Relaxed structures: Fm-3m NaF(100) on P42/mnm MgTa2O6(100)

4 cells of NaF(100) on 1 of MgTa2O6(100), with [001] along [010]; the film is strained by +3.5% and +0.9% in the plane and −0.5% along its normal. The learned potential PET-MAD placed the film on the substrate, for up to three pairs of terminations. DFT then relaxed up to 6 Å on each side of the interface, with the rest of the substrate held and the rest of the film rigid, and the same atoms of each slab alone.

The interface (32 F, 8 Mg, 32 Na, 48 O and 16 Ta atoms), relaxed in r2SCAN+rVV10:
136
Lattice="4.7057 0 0 0 9.1756 0 0 0 50.4" pbc="T T F"
O 2.829 2.908 6.786
O 2.824 6.266 6.782
O 3.132 0 6.919
Mg 2.354 4.588 7.761
Ta 2.459 1.528 7.891
Ta 2.459 7.645 7.889
O 1.206 9.173 8.506
O 1.237 2.949 8.745
O 1.24 6.227 8.75
O 3.691 1.589 9.3
O 3.742 4.588 9.332
O 3.692 7.586 9.298
Mg 0.037 -0.001 10.176
Ta 0.013 3.071 10.208
Ta 0.014 6.106 10.209
O 0.942 1.605 11.141
O 0.9 4.588 11.097
O 0.941 7.571 11.143
O 3.284 2.977 11.616
O 3.283 6.199 11.616
O 3.244 0 11.665
Ta 2.353 1.539 12.561
Mg 2.353 4.588 12.561
Ta 2.353 7.637 12.561
O 1.456 0 13.458
O 1.403 2.984 13.511
O 1.403 6.192 13.511
O 3.756 1.604 13.964
O 3.809 4.588 14.017
O 3.756 7.571 13.964
Mg 0 0 14.914
Ta 0 3.049 14.914
Ta 0 6.127 14.914
O 0.897 4.588 15.811
O 0.95 1.604 15.864
O 0.95 7.571 15.864
O 3.303 2.984 16.317
O 3.303 6.192 16.317
O 3.25 0 16.37
Ta 2.353 1.539 17.267
Mg 2.353 4.588 17.267
Ta 2.353 7.637 17.267
O 1.456 0 18.164
O 1.403 2.984 18.217
O 1.403 6.192 18.217
O 3.756 1.604 18.67
O 3.809 4.588 18.723
O 3.756 7.571 18.67
Mg 0 0 19.62
Ta 0 3.049 19.62
Ta 0 6.127 19.62
O 0.89 4.59 20.523
O 0.942 1.603 20.555
O 0.934 7.556 20.581
O 3.294 2.993 21.003
O 3.295 6.199 21.064
O 3.255 9.112 21.082
Ta 2.422 1.465 21.899
Mg 2.383 4.577 22.006
Ta 2.3 7.576 22.044
O 1.419 0.018 22.847
O 1.416 2.967 22.867
O 1.297 6.183 22.963
O 3.687 1.631 23.33
O 3.596 7.555 23.504
O 3.648 4.553 23.6
Ta 0.135 3.118 24.198
Mg 4.698 0.081 24.302
Ta 0.028 6.209 24.489
O 0.899 4.582 25.224
O 0.685 7.678 25.341
O 0.325 1.76 25.443
F 3.511 5.892 26.049
Na 1.901 4.962 27.301
Na 1.734 0.252 27.523
Na 4.289 2.373 27.583
Na 4.163 7.332 27.648
F 1.989 2.762 27.73
F 4.057 0.264 27.797
F 1.759 7.111 27.882
Na 1.869 2.608 29.928
F 4.228 2.658 29.914
F 1.837 4.892 29.944
F 1.786 0.326 29.977
Na 4.146 0.298 29.986
F 4.16 7.127 29.984
Na 1.812 7.196 30.015
Na 4.19 4.894 30.093
Na 1.815 0.315 32.245
F 1.84 2.609 32.242
Na 4.193 2.591 32.24
F 4.168 0.309 32.255
Na 1.83 4.891 32.257
F 4.183 4.89 32.287
F 1.82 7.186 32.272
Na 4.173 7.197 32.266
F 1.826 0.307 34.532
Na 4.179 0.307 34.532
Na 1.826 2.601 34.532
F 4.179 2.601 34.532
F 1.826 4.895 34.532
Na 4.179 4.895 34.532
Na 1.826 7.189 34.532
F 4.179 7.189 34.532
Na 1.826 0.307 36.792
F 4.179 0.307 36.792
F 1.826 2.601 36.792
Na 4.179 2.601 36.792
Na 1.826 4.895 36.792
F 4.179 4.895 36.792
F 1.826 7.189 36.792
Na 4.179 7.189 36.792
F 1.826 0.307 39.053
Na 4.179 0.307 39.053
Na 1.826 2.601 39.053
F 4.179 2.601 39.053
F 1.826 4.895 39.053
Na 4.179 4.895 39.053
Na 1.826 7.189 39.053
F 4.179 7.189 39.053
Na 1.833 0.311 41.331
F 4.183 0.311 41.326
F 1.83 2.605 41.326
Na 4.185 2.604 41.331
Na 1.833 4.898 41.331
F 4.183 4.899 41.326
F 1.83 7.193 41.326
Na 4.185 7.192 41.331
F 1.826 0.307 43.621
Na 4.178 0.306 43.59
Na 1.825 2.6 43.59
F 4.179 2.601 43.621
F 1.826 4.895 43.621
Na 4.178 4.894 43.59
Na 1.825 7.188 43.59
F 4.179 7.189 43.621

The strained slab of Fm-3m NaF(100) alone (32 F and 32 Na atoms), relaxed in r2SCAN+rVV10:
64
Lattice="4.7057 0 0 0 9.1756 0 0 0 30.24" pbc="T T F"
Na 1.818 0.301 7.185
F 4.172 0.301 7.156
F 1.821 2.592 7.155
Na 4.171 2.595 7.188
Na 1.825 4.891 7.185
F 4.173 4.888 7.153
F 1.82 7.182 7.155
Na 4.176 7.186 7.188
Na 4.17 0.302 9.449
Na 1.819 2.596 9.446
Na 4.173 4.888 9.444
Na 1.82 7.182 9.447
F 1.817 0.302 9.452
F 4.173 2.598 9.452
F 1.822 4.891 9.45
F 4.172 7.183 9.452
Na 1.819 0.303 11.725
F 4.172 0.303 11.725
F 1.821 2.597 11.724
Na 4.173 2.597 11.725
Na 1.82 4.89 11.723
F 4.174 4.891 11.724
F 1.82 7.185 11.725
Na 4.173 7.184 11.726
F 1.821 0.303 13.998
Na 4.174 0.303 13.998
Na 1.821 2.597 13.998
F 4.174 2.597 13.998
F 1.821 4.891 13.998
Na 4.174 4.891 13.998
Na 1.821 7.185 13.998
F 4.174 7.185 13.998
Na 1.821 0.303 16.258
F 4.174 0.303 16.258
F 1.821 2.597 16.258
Na 4.174 2.597 16.258
Na 1.821 4.891 16.258
F 4.174 4.891 16.258
F 1.821 7.185 16.258
Na 4.174 7.185 16.258
F 1.821 0.303 18.518
Na 4.174 0.303 18.518
Na 1.821 2.597 18.518
F 4.174 2.597 18.518
F 1.821 4.891 18.518
Na 4.174 4.891 18.518
Na 1.821 7.185 18.518
F 4.174 7.185 18.518
Na 1.828 0.307 20.796
F 4.178 0.307 20.792
F 1.826 2.601 20.792
Na 4.181 2.6 20.796
Na 1.828 4.894 20.796
F 4.178 4.895 20.792
F 1.826 7.189 20.792
Na 4.181 7.188 20.796
F 1.821 0.303 23.087
Na 4.173 0.302 23.056
Na 1.821 2.596 23.056
F 4.174 2.597 23.087
F 1.821 4.891 23.087
Na 4.173 4.89 23.056
Na 1.821 7.184 23.056
F 4.174 7.185 23.087
